Relaxed structures from a DFT study of a recoiling Al atom in AlN (P63mc); wurtzite structure, bonded to 4 N, 192-atom cell at 0 K, towards that neighbour, 3° from pointing at a bonded neighbour, 108° from the c axis, on a line that passes 0.1 Å from the N atom 1.9 Å ahead

They can include metastable forms, forms that only their symmetry keeps from distorting, and reference structures, such as a clean host or a free molecule. Many lattices were held, and may come from another functional. Learned potentials proposed many of the starting structures, and made any amorphous part.

A supercell after a recoil (96 Al and 96 N atoms), relaxed in r2SCAN:
192
Lattice="4.6548 8.0624 -9.9511 -4.6548 -8.0624 -9.9511 -4.6548 13.4373 0" pbc="T T T"
N -0.022 1.773 -18.068
N -1.618 4.434 -18.008
N -3.175 7.127 -18.04
N -4.728 9.817 -18.046
N -3.179 12.508 -18.032
Al -0.067 3.533 -17.454
Al -3.178 8.922 -17.453
Al -1.582 0.887 -17.445
Al -1.624 6.237 -17.447
Al -4.744 11.619 -17.443
Al -3.158 14.299 -17.447
N -1.148 0.432 -15.689
N -1.67 1.888 -15.686
N -1.613 6.232 -15.553
N -4.764 6.295 -15.557
N -6.292 8.93 -15.554
N -3.154 8.897 -15.556
N -0.067 8.927 -15.558
N -1.613 11.611 -15.554
N -3.069 14.317 -15.553
N -3.295 3.734 -15.547
N -4.681 11.513 -15.546
Al -1.664 4.443 -14.976
Al 1.464 4.446 -14.995
Al -3.179 7.121 -14.964
Al -0.07 7.137 -14.971
Al -4.706 9.762 -14.958
Al -1.62 9.819 -14.969
Al -3.176 12.5 -14.975
Al -1.596 -1.111 -14.908
Al 0.011 1.67 -14.939
Al -3.301 1.965 -14.921
Al -4.812 4.538 -14.942
N -3.182 -3.621 -13.061
N -4.725 -0.926 -13.057
N -0.055 1.749 -13.069
N -3.193 1.771 -13.053
N -1.617 4.429 -13.088
N 1.474 4.438 -13.089
N -6.288 7.138 -13.063
N -3.175 7.122 -13.066
N -0.074 7.132 -13.077
N -4.725 9.802 -13.056
N -1.625 9.818 -13.071
N 1.479 9.822 -13.071
N -3.176 12.505 -13.071
N -0.069 12.509 -13.068
N -1.607 15.199 -13.06
N -1.631 -0.959 -13.033
N -4.749 4.462 -13.046
Al -3.189 -1.837 -12.453
Al -4.738 0.862 -12.465
Al -1.63 0.856 -12.494
Al -0.067 3.542 -12.485
Al -6.292 3.555 -12.465
Al -3.188 3.565 -12.466
Al -4.735 6.25 -12.463
Al -1.618 6.234 -12.485
Al 1.476 6.235 -12.491
Al -6.284 8.924 -12.467
Al -3.169 8.916 -12.473
Al -0.072 8.924 -12.484
Al -4.715 11.597 -12.466
Al -1.621 11.609 -12.483
Al 1.481 11.612 -12.477
Al -3.154 14.291 -12.473
Al -0.061 14.299 -12.473
Al -1.621 16.99 -12.483
N -4.727 -4.511 -10.578
N -6.278 -1.833 -10.567
N -3.181 -1.83 -10.56
N -4.731 0.861 -10.571
N -1.625 0.862 -10.594
N -6.282 3.55 -10.57
N -0.073 3.546 -10.589
N -3.176 3.556 -10.577
N -7.822 6.233 -10.585
N -4.723 6.242 -10.571
N -1.62 6.231 -10.588
N 1.474 6.231 -10.6
N -6.28 8.926 -10.57
N -3.17 8.921 -10.576
N -0.073 8.92 -10.591
N 3.037 8.925 -10.588
N -4.721 11.608 -10.573
N -1.621 11.61 -10.585
N 1.483 11.612 -10.579
N -3.172 14.297 -10.581
N -0.07 14.299 -10.578
N -1.625 16.99 -10.587
N -0.068 19.672 -10.589
Al -4.716 -6.306 -9.999
Al -3.179 -3.622 -9.981
Al -4.732 -0.93 -9.98
Al -1.622 -0.93 -9.995
Al -6.283 1.759 -9.983
Al -3.175 1.759 -9.994
Al -0.072 1.755 -9.996
Al -7.837 4.446 -9.981
Al -4.731 4.449 -9.985
Al -1.62 4.446 -9.987
Al 1.479 4.447 -9.993
Al -6.277 7.132 -9.984
Al -3.168 7.131 -9.988
Al -0.068 7.132 -9.995
Al 3.028 7.128 -10.003
Al -4.722 9.816 -9.987
Al -1.617 9.82 -9.99
Al 1.48 9.814 -9.994
Al -3.17 12.506 -9.989
Al -0.07 12.506 -9.989
Al 3.031 12.498 -9.976
Al -1.622 15.198 -9.993
Al 1.479 15.193 -9.986
Al -0.074 17.885 -9.989
N -3.174 -3.617 -8.075
N -4.731 -0.929 -8.086
N -1.625 -0.927 -8.098
N -6.281 1.758 -8.088
N -3.176 1.76 -8.097
N -0.077 1.758 -8.1
N -4.727 4.446 -8.089
N -1.623 4.448 -8.092
N 1.474 4.445 -8.097
N -6.262 7.133 -8.093
N -3.164 7.134 -8.092
N -0.07 7.135 -8.093
N 3.023 7.124 -8.136
N -4.723 9.822 -8.09
N -1.62 9.824 -8.09
N 1.474 9.812 -8.116
N -3.177 12.511 -8.094
N -0.075 12.511 -8.099
N -1.63 15.2 -8.098
Al -3.175 -1.819 -7.506
Al -4.728 0.866 -7.503
Al -1.626 0.863 -7.507
Al -0.073 3.55 -7.506
Al -6.28 3.55 -7.499
Al -3.174 3.551 -7.504
Al -4.714 6.239 -7.501
Al -1.614 6.241 -7.499
Al 1.492 6.244 -7.511
Al -6.269 8.92 -7.503
Al -3.168 8.926 -7.504
Al -0.058 8.929 -7.511
Al -4.727 11.615 -7.508
Al -1.622 11.619 -7.504
Al 1.471 11.597 -7.476
Al -3.178 14.303 -7.508
Al -0.08 14.302 -7.504
Al -1.626 16.991 -7.505
N -3.176 -1.819 -5.611
N -1.629 0.861 -5.609
N -0.083 3.541 -5.607
N -3.169 3.553 -5.606
N -4.688 6.241 -5.603
N -1.601 6.249 -5.6
N 1.469 6.208 -5.601
N -6.27 8.933 -5.606
N -3.171 8.93 -5.604
N -0.054 8.952 -5.599
N -4.735 11.617 -5.611
N -1.648 11.627 -5.602
N -3.189 14.304 -5.607
Al -1.627 -0.927 -5.018
Al -3.175 1.762 -5.017
Al -0.084 1.756 -5.016
Al -4.719 4.448 -5.016
Al 1.46 4.428 -5.011
Al -1.622 4.453 -5.016
Al -6.219 7.147 -5.004
Al -3.151 7.138 -5.011
Al -0.05 7.149 -5.007
Al -4.722 9.832 -5.017
Al -1.633 9.834 -5.015
Al -3.196 12.516 -5.017
Al -1.653 15.218 -5.011
N -1.628 -0.931 -3.123
N -0.077 1.758 -3.118
N -1.624 4.448 -3.117
N -3.166 7.136 -3.112
N -4.726 9.823 -3.121
N -1.626 9.827 -3.115
N -3.183 12.511 -3.121
Al -1.626 0.861 -2.529
Al -0.079 3.547 -2.524
Al -1.621 6.235 -2.519
Al -3.177 8.927 -2.524
Al -4.73 11.614 -2.529
Al -3.18 14.299 -2.526
N -3.175 8.923 -0.627
